Relaxed crystal structures

Au2GeTe2Se (Cmc21), relaxed in r2SCAN+rVV10:
{"group": "Cmc2_1", "cell": {"a": 12.974, "b": 7.351, "c": 7.077}, "sites": [["Au", "8b", 0.1585, 0.1753, 0], ["Ge", "4a", 0, 0.3514, 0.489], ["Te", "8b", 0.162, 0.1753, 0.3785], ["Se", "4a", 0, 0.341, 0.849]]}

Cu2GeTe2Se (Cmc21), relaxed in r2SCAN+rVV10:
{"group": "Cmc2_1", "cell": {"a": 12.38, "b": 7.049, "c": 6.774}, "sites": [["Cu", "8b", 0.1579, 0.1753, 0], ["Ge", "4a", 0, 0.3412, 0.5016], ["Te", "8b", 0.1693, 0.1661, 0.3748], ["Se", "4a", 0, 0.3292, 0.8773]]}
